Relaxed structures: I4/mcm Mo5Si3(100) on I4/mmm Ca4Sb2O(001)

1 cell of Mo5Si3(100) on 2 of Ca4Sb2O(001), with [001] along [010]; the film is strained by −2.9% and −4.3% in the plane and +2.7% along its normal. The learned potential PET-MAD placed the film on the substrate, for up to three pairs of terminations. DFT then relaxed up to 6 Å on each side of the interface, with the rest of the substrate held and the rest of the film rigid, and the same atoms of each slab alone.

The interface (24 Ca, 30 Mo, 6 O, 12 Sb and 18 Si atoms), relaxed in r2SCAN+rVV10:
90
Lattice="4.679 0 0 0 9.358 0 0 0 50.4" pbc="T T F"
Ca 0 0 6.584
Ca 0 4.679 6.584
Sb 2.336 2.341 6.82
Sb 2.336 7.02 6.82
Ca 0.001 2.338 9.111
O 0 4.677 9.053
Ca 2.338 4.676 9.11
Ca 0.001 7.017 9.111
O 0 9.356 9.053
Ca 2.338 9.355 9.11
Sb 2.339 2.339 11.377
Sb 2.339 7.019 11.377
Ca 0 0 11.8
Ca 0 4.679 11.8
Ca 2.339 2.339 14.554
Ca 2.339 7.019 14.554
Sb 0 0 14.976
Sb 0 4.679 14.976
Ca 2.339 0 17.24
Ca 0 2.339 17.24
O 2.339 2.339 17.24
Ca 2.339 4.679 17.24
Ca 0 7.019 17.24
O 2.339 7.019 17.24
Sb 0 0 19.504
Sb 0 4.679 19.504
Ca 2.339 2.339 19.926
Ca 2.339 7.019 19.926
Ca 0 0 22.68
Ca 0 4.679 22.68
Sb 2.339 2.339 23.102
Sb 2.339 7.019 23.102
Ca 0 7.006 25.221
O 0 0.015 25.295
Ca 2.339 0.04 25.298
Ca 2.339 4.62 25.316
O 0 4.65 25.306
Ca 0 2.332 25.514
Sb 2.339 7.011 27.368
Ca 4.678 9.062 27.896
Sb 2.338 2.372 27.954
Ca 0 4.917 27.958
Mo 4.678 2.075 30.078
Mo 2.338 7.051 30.146
Si 1.17 9.253 30.592
Si 3.506 9.254 30.591
Mo 1.164 4.573 30.885
Mo 3.512 4.574 30.885
Mo 4.677 7.081 31.422
Mo 2.338 2.019 31.486
Si 4.677 2.946 32.456
Si 2.338 6.115 32.514
Mo 4.677 0.535 32.876
Mo 2.338 8.525 32.87
Mo 2.338 3.781 33.499
Mo 4.677 5.254 33.491
Si 2.338 1.409 34.026
Si 4.677 7.638 34.009
Mo 4.677 2.417 34.894
Mo 2.338 6.645 34.915
Si 1.167 4.526 35.694
Si 3.508 4.526 35.693
Mo 1.168 9.203 35.693
Mo 3.507 9.204 35.696
Mo 2.337 2.424 36.471
Mo 4.678 6.627 36.475
Si 4.676 1.444 37.344
Si 2.339 7.606 37.343
Mo 4.676 3.826 37.913
Mo 2.34 5.223 37.917
Mo 2.335 0.546 38.419
Mo 0.001 8.504 38.421
Si 2.336 2.938 38.965
Si 0 6.113 38.966
Mo 4.678 1.957 39.86
Mo 2.34 7.096 39.856
Mo 1.168 4.526 40.621
Mo 3.508 4.526 40.62
Si 1.168 9.207 40.606
Si 3.507 9.206 40.605
Mo 2.34 1.95 41.375
Mo 0.001 7.104 41.378
Si 0.001 2.962 42.334
Si 2.341 6.091 42.329
Mo 4.678 0.554 42.76
Mo 2.339 8.497 42.756
Mo 2.338 3.756 43.196
Mo 0.002 5.298 43.197
Si 2.341 1.368 43.905
Si 4.677 7.683 43.911

The strained slab of I4/mcm Mo5Si3(100) alone (30 Mo and 18 Si atoms), relaxed in r2SCAN+rVV10:
48
Lattice="4.679 0 0 0 9.358 0 0 0 26.88" pbc="T T F"
Mo 4.673 2.011 6.583
Mo 2.334 7.005 6.583
Si 1.164 9.187 6.834
Si 3.504 9.186 6.833
Mo 1.164 4.507 7.203
Mo 3.504 4.508 7.199
Mo 2.334 1.964 7.825
Mo 4.674 7.051 7.825
Si 4.672 2.958 8.85
Si 2.335 6.057 8.85
Mo 4.673 0.499 9.194
Mo 2.334 8.516 9.194
Mo 2.334 3.755 9.856
Mo 4.674 5.261 9.855
Si 2.334 1.384 10.373
Si 4.673 7.631 10.373
Mo 4.673 2.382 11.248
Mo 2.334 6.634 11.248
Si 1.163 4.508 12.046
Si 3.504 4.509 12.045
Mo 1.164 9.186 12.045
Mo 3.503 9.187 12.047
Mo 2.333 2.406 12.823
Mo 4.674 6.61 12.826
Si 4.672 1.427 13.696
Si 2.335 7.589 13.695
Mo 4.672 3.808 14.264
Mo 2.336 5.206 14.268
Mo 2.331 0.529 14.77
Mo 4.676 8.487 14.772
Si 2.332 2.921 15.317
Si 4.675 6.096 15.318
Mo 4.674 1.94 16.211
Mo 2.336 7.079 16.208
Mo 1.164 4.509 16.972
Mo 3.504 4.508 16.972
Si 1.164 9.19 16.958
Si 3.503 9.189 16.956
Mo 2.336 1.932 17.726
Mo 4.676 7.087 17.729
Si 4.676 2.945 18.685
Si 2.337 6.074 18.681
Mo 4.674 0.537 19.112
Mo 2.335 8.48 19.108
Mo 2.334 3.739 19.548
Mo 4.676 5.28 19.549
Si 2.337 1.351 20.256
Si 4.673 7.666 20.263

The interface (24 Ca, 30 Mo, 6 O, 12 Sb and 18 Si atoms), relaxed in r2SCAN+rVV10:
90
Lattice="4.679 0 0 0 9.358 0 0 0 51.2" pbc="T T F"
Ca 0 0 6.616
Ca 0 4.679 6.616
Sb 2.336 2.341 6.852
Sb 2.336 7.02 6.852
Ca 0.001 2.338 9.143
O 0 4.677 9.085
Ca 2.338 4.676 9.142
Ca 0.001 7.017 9.143
O 0 9.356 9.085
Ca 2.338 9.355 9.142
Sb 2.339 2.339 11.409
Sb 2.339 7.019 11.409
Ca 0 0 11.831
Ca 0 4.679 11.831
Ca 2.339 2.339 14.585
Ca 2.339 7.019 14.585
Sb 0 0 15.008
Sb 0 4.679 15.008
Ca 2.339 0 17.272
Ca 0 2.339 17.272
O 2.339 2.339 17.272
Ca 2.339 4.679 17.272
Ca 0 7.019 17.272
O 2.339 7.019 17.272
Sb 0 0 19.536
Sb 0 4.679 19.536
Ca 2.339 2.339 19.958
Ca 2.339 7.019 19.958
Ca 0 0 22.712
Ca 0 4.679 22.712
Sb 2.339 2.339 23.134
Sb 2.339 7.019 23.134
O 4.678 0.022 25.099
Ca 2.338 4.697 25.245
O 4.678 4.673 25.313
Ca 4.678 7.112 25.314
Ca 4.678 2.277 25.4
Ca 2.339 0.005 25.471
Sb 2.337 6.936 27.63
Ca 4.676 4.848 27.657
Sb 2.336 2.438 27.777
Ca 4.676 8.245 29.387
Mo 4.673 2.721 29.742
Mo 2.334 4.398 29.937
Si 2.334 1.869 30.705
Si 4.673 5.253 30.683
Mo 4.673 1.147 31.648
Mo 2.333 6.211 31.677
Si 1.168 8.36 32.249
Si 3.499 8.36 32.248
Mo 1.161 3.628 32.37
Mo 3.506 3.628 32.37
Mo 2.333 1.083 33.191
Mo 4.673 6.259 33.153
Si 2.333 5.219 34.032
Si 4.673 2.09 34.073
Mo 2.333 7.621 34.572
Mo 4.673 9.046 34.561
Mo 2.333 2.922 35.125
Mo 4.673 4.416 35.085
Si 2.334 0.539 35.682
Si 4.672 6.781 35.676
Mo 4.673 1.563 36.548
Mo 2.333 5.765 36.553
Si 1.163 3.664 37.33
Si 3.503 3.665 37.329
Mo 1.164 8.342 37.329
Mo 3.502 8.342 37.331
Mo 2.332 1.562 38.107
Mo 4.674 5.766 38.11
Si 4.671 0.582 38.98
Si 2.334 6.745 38.979
Mo 4.673 2.949 39.526
Mo 2.336 4.379 39.528
Mo 4.676 7.682 40.097
Mo 2.332 9.003 40.093
Si 2.333 2.071 40.564
Si 4.674 5.258 40.564
Mo 4.672 1.08 41.492
Mo 2.334 6.253 41.492
Mo 1.165 3.666 42.233
Mo 3.505 3.664 42.233
Si 1.163 8.345 42.459
Si 3.502 8.343 42.455
Mo 2.336 1.139 42.946
Mo 4.676 6.191 42.947
Si 0 1.916 43.98
Si 2.339 5.411 43.983
Mo 2.335 3 44.655
Mo 4.675 4.323 44.652

The strained slab of I4/mcm Mo5Si3(100) alone (30 Mo and 18 Si atoms), relaxed in r2SCAN+rVV10:
48
Lattice="4.679 0 0 0 9.358 0 0 0 28" pbc="T T F"
Mo 4.668 2.974 6.662
Mo 2.329 4.419 6.664
Si 2.329 1.893 7.267
Si 4.668 5.501 7.267
Mo 4.668 1.183 8.37
Mo 2.329 6.212 8.37
Si 1.159 8.376 8.84
Si 3.498 8.376 8.84
Mo 1.159 3.697 9.056
Mo 3.498 3.697 9.056
Mo 2.329 1.105 9.812
Mo 4.668 6.288 9.813
Si 4.668 2.131 10.742
Si 2.329 5.262 10.743
Mo 2.328 7.676 11.207
Mo 4.668 9.074 11.207
Mo 2.329 2.961 11.78
Mo 4.668 4.432 11.78
Si 2.329 0.579 12.341
Si 4.667 6.813 12.342
Mo 4.669 1.596 13.217
Mo 2.328 5.797 13.221
Si 1.158 3.697 13.999
Si 3.499 3.697 13.998
Mo 1.159 8.374 13.998
Mo 3.498 8.375 14
Mo 2.327 1.595 14.776
Mo 4.669 5.798 14.779
Si 4.667 0.615 15.649
Si 2.33 6.777 15.648
Mo 4.669 2.982 16.195
Mo 2.331 4.412 16.197
Mo 4.671 7.715 16.765
Mo 2.327 9.036 16.762
Si 2.329 2.104 17.233
Si 4.67 5.29 17.233
Mo 4.668 1.112 18.161
Mo 2.33 6.285 18.161
Mo 1.161 3.698 18.902
Mo 3.5 3.696 18.901
Si 1.158 8.378 19.128
Si 3.498 8.376 19.124
Mo 2.332 1.172 19.615
Mo 4.671 6.224 19.616
Si 4.674 1.949 20.648
Si 2.334 5.444 20.652
Mo 2.331 3.032 21.323
Mo 4.67 4.356 21.321

The interface (24 Ca, 30 Mo, 6 O, 12 Sb and 18 Si atoms), relaxed in r2SCAN+rVV10:
90
Lattice="4.679 0 0 0 9.358 0 0 0 50.4" pbc="T T F"
Ca 0 0 6.774
Ca 0 4.679 6.774
Sb 2.336 2.341 7.011
Sb 2.336 7.02 7.011
O 0 4.677 9.243
O 0 9.356 9.243
Ca 0.001 2.338 9.301
Ca 2.338 4.676 9.3
Ca 0.001 7.017 9.301
Ca 2.338 9.355 9.3
Sb 2.339 2.339 11.568
Sb 2.339 7.019 11.568
Ca 0 0 11.99
Ca 0 4.679 11.99
Ca 2.339 2.339 14.744
Ca 2.339 7.019 14.744
Sb 0 0 15.166
Sb 0 4.679 15.166
Ca 2.339 0 17.43
Ca 0 2.339 17.43
O 2.339 2.339 17.43
Ca 2.339 4.679 17.43
Ca 0 7.019 17.43
O 2.339 7.019 17.43
Sb 0 0 19.694
Sb 0 4.679 19.694
Ca 2.339 2.339 20.116
Ca 2.339 7.019 20.116
Ca 0 0 22.87
Ca 0 4.679 22.87
Sb 2.339 2.339 23.292
Sb 2.339 7.019 23.292
O 4.665 4.63 25.378
O 0.02 0.012 25.545
Ca 2.321 4.656 25.519
Ca 4.671 6.962 25.498
Ca 2.367 9.329 25.498
Ca 0.002 2.35 25.559
Sb 2.311 6.961 27.656
Sb 2.398 2.261 28.04
Ca 0.212 9.318 28.026
Ca 4.379 4.671 28.406
Si 1.71 5.452 30.341
Si 3.733 8.337 30.408
Mo 1.465 2.999 30.833
Mo 3.728 1.441 30.855
Mo 3.9 6.132 31.484
Mo 1.494 7.648 31.486
Si 1.423 0.689 31.841
Si 3.826 3.74 31.841
Mo 1.504 4.779 32.824
Mo 3.818 8.998 32.833
Mo 0.304 2.213 33.567
Mo 2.641 2.209 33.552
Si 0.33 6.887 33.61
Si 2.667 6.881 33.601
Mo 3.837 4.777 34.369
Mo 1.481 8.992 34.37
Si 3.819 0.632 35.232
Si 1.491 3.788 35.232
Mo 1.484 6.19 35.811
Mo 3.828 7.588 35.815
Mo 1.489 1.511 36.319
Mo 3.823 2.911 36.317
Si 3.823 5.292 36.89
Si 1.488 8.486 36.889
Mo 3.826 0.111 37.758
Mo 1.486 4.312 37.762
Si 0.316 2.212 38.539
Si 2.656 2.212 38.538
Mo 0.317 6.889 38.538
Mo 2.655 6.89 38.541
Mo 1.486 0.098 39.275
Mo 3.826 4.325 39.277
Si 1.488 5.315 40.215
Si 3.826 8.466 40.215
Mo 3.826 1.491 40.711
Mo 1.489 2.932 40.712
Mo 3.831 6.237 41.344
Mo 1.489 7.543 41.346
Si 1.486 0.62 41.689
Si 3.827 3.802 41.69
Mo 1.49 4.784 42.745
Mo 3.827 8.991 42.745
Mo 0.316 2.205 43.297
Mo 2.656 2.216 43.293
Si 0.32 6.893 43.709
Si 2.658 6.881 43.707
Mo 3.842 4.684 43.967
Mo 1.503 9.092 43.966

The strained slab of I4/mcm Mo5Si3(100) alone (30 Mo and 18 Si atoms), relaxed in r2SCAN+rVV10:
48
Lattice="4.679 0 0 0 9.358 0 0 0 26.88" pbc="T T F"
Si 1.517 5.228 6.562
Si 3.855 8.133 6.563
Mo 3.856 1.15 7.282
Mo 1.515 2.853 7.282
Mo 3.856 5.922 7.733
Mo 1.516 7.439 7.732
Si 1.516 0.486 8.184
Si 3.855 3.517 8.183
Mo 1.516 4.582 9.077
Mo 3.856 8.78 9.078
Mo 0.346 2.002 9.919
Mo 2.685 2.002 9.919
Si 0.346 6.681 9.883
Si 2.686 6.681 9.884
Mo 3.854 4.587 10.657
Mo 1.517 8.775 10.657
Si 3.856 0.404 11.543
Si 1.515 3.598 11.544
Mo 1.514 5.981 12.107
Mo 3.858 7.379 12.111
Mo 1.518 1.301 12.615
Mo 3.852 2.701 12.613
Si 3.852 5.083 13.186
Si 1.517 8.277 13.185
Mo 1.515 4.102 14.058
Mo 3.856 9.259 14.054
Si 0.345 2.002 14.835
Si 2.686 2.002 14.834
Mo 0.346 6.679 14.834
Mo 2.685 6.68 14.837
Mo 3.856 4.116 15.573
Mo 1.516 9.246 15.571
Si 1.517 5.105 16.511
Si 3.856 8.257 16.511
Mo 3.856 1.281 17.007
Mo 1.518 2.723 17.008
Mo 3.86 6.027 17.64
Mo 1.519 7.333 17.642
Si 1.515 0.411 17.985
Si 3.856 3.593 17.986
Mo 1.52 4.574 19.041
Mo 3.857 8.781 19.041
Mo 0.345 1.995 19.593
Mo 2.685 2.006 19.589
Si 0.349 6.683 20.005
Si 2.688 6.672 20.003
Mo 3.871 4.474 20.263
Mo 1.533 8.882 20.262
